Relaxed crystal structures

Fe6AlB2 (Immm), relaxed in r2SCAN:
{"group": "Immm", "cell": {"a": 6.709, "b": 7.091, "c": 7.815}, "sites": [["Fe", "8l", 0, 0.2197, 0.2476], ["Fe", "8m", 0.2996, 0, 0.3184], ["Fe", "8n", 0.2916, 0.2004, 0], ["Al", "2a", 0, 0, 0], ["Al", "2c", 0.5, 0.5, 0], ["B", "4g", 0, 0.36, 0], ["B", "4j", 0.5, 0, 0.1109]]}

Ta2Fe3Ge (R-3m), relaxed in r2SCAN:
{"group": "R-3m", "cell": {"a": 4.839, "c": 12.137}, "sites": [["Ta", "6c", 0, 0, 0.376], ["Fe", "9d", 0.5, 0, 0.5], ["Ge", "3a", 0, 0, 0]]}
